Relaxed structures: Fm-3m Au(100) on Fm-3m NaF(100)

5 cells of Au(100) on 4 of NaF(100), with [031] along [011]; the film is strained by −1.1% and −1.1% in the plane and +1.7% along its normal. The learned potential PET-MAD placed the film on the substrate, for up to three pairs of terminations. DFT then relaxed up to 6 Å on each side of the interface, with the rest of the substrate held and the rest of the film rigid, and the same atoms of each slab alone.

The interface (Au30F32Na32), relaxed in r2SCAN+rVV10:
94
Lattice="6.4288 0 0 0 6.4288 0 0 0 43.2" pbc="T T F"
F 0.002 3.213 6.92
F 3.216 3.213 6.92
F 0.002 6.427 6.92
F 3.216 6.427 6.92
Na 1.608 1.605 6.957
Na 4.822 1.605 6.957
Na 1.608 4.819 6.957
Na 4.822 4.819 6.957
Na 0.006 0.003 9.231
Na 3.22 0.003 9.231
F 1.615 1.611 9.237
F 4.829 1.611 9.237
Na 0.006 3.217 9.231
Na 3.22 3.217 9.231
F 1.615 4.825 9.237
F 4.829 4.825 9.237
F 0 0 11.525
F 3.214 0 11.525
Na 1.607 1.607 11.525
Na 4.822 1.607 11.525
F 0 3.214 11.525
F 3.214 3.214 11.525
Na 1.607 4.822 11.525
Na 4.822 4.822 11.525
Na 0 0 13.798
Na 3.214 0 13.798
F 1.607 1.607 13.798
F 4.822 1.607 13.798
Na 0 3.214 13.798
Na 3.214 3.214 13.798
F 1.607 4.822 13.798
F 4.822 4.822 13.798
F 0 0 16.071
F 3.214 0 16.071
Na 1.607 1.607 16.071
Na 4.822 1.607 16.071
F 0 3.214 16.071
F 3.214 3.214 16.071
Na 1.607 4.822 16.071
Na 4.822 4.822 16.071
Na 3.211 0.004 18.362
Na 6.428 0.004 18.362
F 1.606 1.611 18.357
F 4.821 1.61 18.355
Na 3.212 3.216 18.364
Na 6.427 3.217 18.364
F 1.606 4.824 18.355
F 4.821 4.824 18.355
F 0.004 0.006 20.644
F 3.21 0.006 20.641
Na 4.822 1.61 20.647
F 0.003 3.214 20.647
F 3.211 3.215 20.646
Na 1.604 4.822 20.649
Na 4.823 4.823 20.648
Na 1.606 1.612 20.66
Na 3.228 0.011 22.922
F 4.827 1.608 22.923
Na 3.211 3.236 22.944
F 1.599 4.826 22.93
F 4.819 4.823 22.907
Na 0.004 6.419 22.933
F 1.613 1.618 22.973
Na 6.413 3.211 22.952
Au 1.823 1.913 25.798
Au 0.544 4.507 25.842
Au 5.662 0.642 25.866
Au 4.408 3.212 25.863
Au 3.114 5.762 25.892
Au 1.177 0.002 27.9
Au 3.739 1.285 27.904
Au 6.336 2.566 27.896
Au 2.46 3.832 27.9
Au 5.048 5.134 27.916
Au 5.674 0.64 29.98
Au 1.82 1.917 29.99
Au 4.398 3.206 29.98
Au 0.541 4.496 29.983
Au 3.107 5.772 29.975
Au 3.75 1.276 32.055
Au 6.321 2.562 32.055
Au 2.464 3.848 32.055
Au 5.035 5.134 32.055
Au 1.178 6.419 32.055
Au 5.673 0.625 34.161
Au 1.816 1.911 34.161
Au 4.388 3.197 34.161
Au 0.53 4.483 34.161
Au 3.102 5.768 34.161
Au 3.745 1.269 36.245
Au 6.317 2.555 36.245
Au 2.459 3.841 36.245
Au 5.031 5.126 36.245
Au 1.174 6.412 36.245

The strained slab of Fm-3m Au(100) alone (Au30), relaxed in r2SCAN+rVV10:
30
Lattice="6.4288 0 0 0 6.4288 0 0 0 24" pbc="T T F"
Au 5.68 0.633 6.847
Au 1.823 1.919 6.848
Au 4.394 3.205 6.847
Au 0.537 4.49 6.848
Au 3.109 5.776 6.847
Au 3.751 1.276 8.895
Au 6.322 2.562 8.895
Au 2.465 3.848 8.896
Au 5.037 5.134 8.895
Au 1.179 6.42 8.895
Au 5.679 0.634 10.973
Au 1.821 1.92 10.974
Au 4.393 3.206 10.974
Au 0.535 4.492 10.974
Au 3.107 5.777 10.974
Au 3.749 1.277 13.047
Au 6.321 2.562 13.047
Au 2.463 3.848 13.047
Au 5.035 5.134 13.047
Au 1.177 6.42 13.047
Au 5.672 0.626 15.153
Au 1.815 1.912 15.153
Au 4.387 3.197 15.153
Au 0.529 4.483 15.153
Au 3.101 5.769 15.153
Au 3.744 1.27 17.237
Au 6.316 2.555 17.237
Au 2.458 3.841 17.237
Au 5.03 5.127 17.237
Au 1.173 6.413 17.237
